Relaxed structures: Fd-3m Bi2Ru2O7(111) on Fm-3m CoSi2(111)

1 cell of Bi2Ru2O7(111) on 4 of CoSi2(111), with [1-10] along [10-1]; the film is strained by +3.4% and +3.4% in the plane and −1.8% along its normal. The learned potential PET-MAD placed the film on the substrate, for up to three pairs of terminations. DFT then relaxed up to 6 Å on each side of the interface, with the rest of the substrate held and the rest of the film rigid, and the same atoms of each slab alone.

The interface (8 Bi, 16 Co, 28 O, 8 Ru and 32 Si atoms), relaxed in r2SCAN+rVV10:
92
Lattice="7.5065 0 0 -3.7533 6.5009 0 0 0 35.84" pbc="T T F"
Si -0.005 2.168 6.92
Si 3.748 2.168 6.92
Si -1.882 5.418 6.92
Si 1.871 5.418 6.92
Co 1.873 3.248 7.537
Co 5.626 3.248 7.537
Co -0.004 6.499 7.537
Co 3.749 6.499 7.537
Si 1.873 1.083 8.314
Si 5.626 1.083 8.314
Si -0.004 4.333 8.314
Si 3.749 4.333 8.314
Si 3.75 0.002 9.837
Si 7.504 0.002 9.837
Si 1.874 3.252 9.837
Si 5.627 3.252 9.837
Co 1.87 1.084 10.61
Co 5.623 1.084 10.61
Co -0.007 4.334 10.61
Co 3.747 4.334 10.61
Si -0.003 2.168 11.377
Si 3.75 2.168 11.377
Si -1.88 5.418 11.377
Si 1.873 5.418 11.377
Si 1.866 1.091 12.9
Si 5.638 1.077 12.896
Si 0.009 4.326 12.899
Si 3.74 4.336 12.9
Co 0.002 2.169 13.713
Co 3.743 2.171 13.667
Co -1.883 5.419 13.67
Co 1.874 5.411 13.713
Si 3.742 0.005 14.321
Si 5.617 3.254 14.321
Si -3.749 6.495 14.387
Si 1.882 3.244 14.453
Si 0.052 2.152 16.036
Si 3.76 2.157 15.985
Si -1.855 5.397 15.981
Si 1.912 5.366 16.038
Co -1.858 3.22 16.547
Co 0.033 6.487 16.546
Co -3.726 6.479 16.617
Co 1.923 3.215 16.779
Si 1.917 1.018 17.341
Si 5.648 1.067 17.326
Si -0.01 4.332 17.322
Si 3.819 4.324 17.355
O 1.733 0.875 18.993
O 5.846 0.958 18.966
O -0.116 4.387 18.992
O 3.855 4.564 19.004
Bi 1.889 3.189 19.615
Ru -3.725 6.489 19.922
Bi -1.833 3.26 20.189
Bi 0.081 6.454 20.193
O 3.711 2.179 20.648
O 0.012 1.74 20.861
O -2.214 5.603 20.9
O 2.26 5.692 20.902
O -1.481 3.469 22.383
O 0.022 6.082 22.39
O 1.546 3.459 22.479
Ru 0.033 2.135 22.803
Ru -1.877 5.433 22.848
Ru 1.936 5.427 22.837
Bi 3.44 2.328 22.879
O 1.518 0.881 23.173
O 3.772 4.764 23.217
O 6.113 0.819 23.289
O -0.056 2.571 24.735
O -1.41 5.184 24.679
O 1.545 5.198 24.747
O 3.724 2.248 25.244
Bi 5.768 1.236 25.569
Ru -0.007 4.345 25.702
Bi 1.977 1.018 25.944
Bi 3.603 4.388 25.857
O -1.539 3.406 26.631
O 1.584 3.446 26.631
O -0.052 6.108 26.671
O 7.418 0.15 26.848
O 2.289 1.312 28.191
O 3.753 3.845 28.15
O 5.256 1.305 28.516
Ru 1.868 3.298 28.528
Ru -1.85 3.359 28.516
Ru 0.002 6.351 28.573
Bi 7.196 0.417 28.915
O -0.003 2.608 28.891
O 1.492 5.164 28.925
O -1.307 5.081 28.952

The strained slab of Fd-3m Bi2Ru2O7(111) alone (8 Bi, 28 O and 8 Ru atoms), relaxed in r2SCAN+rVV10:
44
Lattice="7.5065 0 0 -3.7533 6.5009 0 0 0 24" pbc="T T F"
O 6.28 0.706 6.868
O 1.57 0.723 7.19
O 3.836 4.715 7.208
O -0.087 4.521 7.469
Ru 7.449 0.046 7.969
Bi 1.984 3.638 7.976
Bi 3.433 0.043 8.123
Bi -1.892 3.476 8.167
O 3.627 2.417 8.861
O -2.152 5.549 9.063
O 2.329 5.595 9.07
O -0.045 1.489 9.172
O -1.509 3.44 10.476
O 1.52 3.44 10.488
O -0.004 6.039 10.525
Ru 0 2.089 10.942
Bi 3.509 2.318 10.979
Ru -1.855 5.4 11.02
Ru 1.878 5.415 10.983
O 1.512 0.836 11.387
O 3.739 4.729 11.41
O 6.065 0.807 11.466
O -1.425 5.16 12.828
O -0.071 2.547 12.883
O 1.53 5.174 12.896
O 3.709 2.224 13.392
Bi 5.753 1.212 13.717
Ru -0.022 4.321 13.851
Bi 3.588 4.364 14.005
Bi 1.962 0.994 14.092
O -1.554 3.382 14.779
O 1.569 3.422 14.78
O -0.067 6.084 14.82
O 7.403 0.126 14.997
O 2.274 1.288 16.339
O 3.738 3.82 16.299
O 5.241 1.281 16.665
Ru -1.865 3.334 16.665
Ru 1.853 3.274 16.676
Ru -0.012 6.327 16.721
O -0.018 2.584 17.04
Bi 7.181 0.393 17.064
O -1.322 5.057 17.101
O 1.477 5.14 17.073

The interface (8 Bi, 16 Co, 28 O, 8 Ru and 32 Si atoms), relaxed in r2SCAN+rVV10:
92
Lattice="7.5065 0 0 -3.7533 6.5009 0 0 0 35.84" pbc="T T F"
Si -0.005 2.168 6.787
Si 3.748 2.168 6.787
Si -1.882 5.418 6.787
Si 1.871 5.418 6.787
Co 1.873 3.248 7.404
Co 5.626 3.248 7.404
Co -0.004 6.499 7.404
Co 3.749 6.499 7.404
Si 1.873 1.083 8.181
Si 5.626 1.083 8.181
Si -0.004 4.333 8.181
Si 3.749 4.333 8.181
Si 3.75 0.002 9.704
Si 7.504 0.002 9.704
Si 1.874 3.252 9.704
Si 5.627 3.252 9.704
Co 1.87 1.084 10.477
Co 5.623 1.084 10.477
Co -0.007 4.334 10.477
Co 3.747 4.334 10.477
Si -0.003 2.168 11.244
Si 3.75 2.168 11.244
Si -1.88 5.418 11.244
Si 1.873 5.418 11.244
Si 1.883 1.079 12.785
Si 5.636 1.075 12.786
Si 0.01 4.333 12.786
Si 3.756 4.332 12.787
Co 0.002 2.165 13.531
Co 3.757 2.164 13.532
Co -1.874 5.414 13.534
Co 1.879 5.417 13.539
Si -1.875 3.249 14.302
Si 1.879 3.251 14.291
Si 0.003 6.498 14.298
Si 3.753 6.5 14.296
Si -0.001 2.169 15.834
Si 3.767 2.167 15.831
Si -1.872 5.408 15.833
Si 1.879 5.418 15.825
Co 0.039 0.023 16.587
Co 3.716 0.019 16.593
Co -1.873 3.249 16.599
Co 1.883 3.208 16.577
Si 3.702 4.362 17.24
Si 5.633 1.028 17.26
Si 0.053 4.36 17.255
Si 1.874 1.089 17.593
O 5.641 0.784 18.928
O 0.272 4.469 18.923
O 3.506 4.477 18.915
Ru 0.121 0.056 19.225
Ru 3.655 0.052 19.227
Ru 1.897 3.108 19.213
Bi 5.607 3.272 19.274
O 0.4 1.938 19.746
O 3.396 1.942 19.723
O -1.869 5.836 19.733
O 0.44 6.299 21.136
O 1.833 3.668 21.162
O 3.398 6.206 21.156
O 5.573 3.291 21.613
Bi 0.163 2.428 22.139
Ru 1.878 5.418 22.12
Bi 3.895 1.915 22.256
Bi -2.157 5.418 22.271
O 1.84 1.157 22.869
O 5.559 0.556 23.178
O 0.442 4.509 23.174
O 3.402 4.616 23.209
O 4.141 2.341 24.583
O -1.853 4.867 24.562
O -0.327 2.306 24.671
Ru 5.604 0.963 25.07
Ru 3.828 4.282 25.108
Ru 0.002 4.352 25.089
Bi 1.658 1.395 25.19
O 0.506 6.174 25.467
O 1.877 3.63 25.558
O 3.402 6.263 25.642
O 4.277 4 26.888
O 5.614 1.415 27.02
O -0.396 4.038 27.027
O 1.504 1.417 27.378
Bi 7.222 0.159 27.988
Bi 3.832 0.416 27.961
Ru 5.513 3.386 28.147
Bi 1.291 3.402 28.262
O 1.585 5.703 28.787
O 4.189 2.289 28.996
O -0.524 2.384 28.992
O -1.989 4.852 29.096

The strained slab of Fd-3m Bi2Ru2O7(111) alone (8 Bi, 28 O and 8 Ru atoms), relaxed in r2SCAN+rVV10:
44
Lattice="7.5065 0 0 -3.7533 6.5009 0 0 0 24" pbc="T T F"
O 5.692 0.401 6.999
O 0.48 4.529 7.018
O 3.445 4.533 6.997
Bi -1.99 3.648 7.065
Ru 0.163 6.449 7.344
Ru 1.93 3.263 7.424
Ru 3.696 6.48 7.392
O -1.84 5.814 7.457
O 3.385 1.912 7.569
O 0.48 1.886 7.789
O -1.848 3.322 9.129
O 0.385 6.317 9.221
O 1.881 3.601 9.273
O 3.416 6.308 9.252
Bi 0.073 2.179 10.004
Bi 3.854 2.081 10.232
Ru 1.901 5.423 10.177
Bi -1.837 5.362 10.347
O 1.91 1.109 10.763
O 5.568 0.647 11.138
O 0.328 4.568 11.136
O 3.445 4.559 11.199
O -1.844 4.874 12.542
O 4.15 2.347 12.562
O -0.318 2.312 12.65
Ru 5.613 0.969 13.049
Ru 3.837 4.289 13.088
Ru 0.011 4.359 13.069
Bi 1.668 1.401 13.169
O 0.515 6.18 13.447
O 1.886 3.637 13.538
O 3.412 6.27 13.622
O 4.287 4.007 14.867
O 5.623 1.421 15
O -0.387 4.045 15.007
O 1.514 1.423 15.358
Bi 3.842 0.422 15.941
Bi 7.231 0.166 15.968
Ru 5.522 3.393 16.126
Bi 1.3 3.409 16.242
O 1.594 5.709 16.767
O 4.198 2.295 16.975
O -0.515 2.391 16.972
O -1.98 4.859 17.075
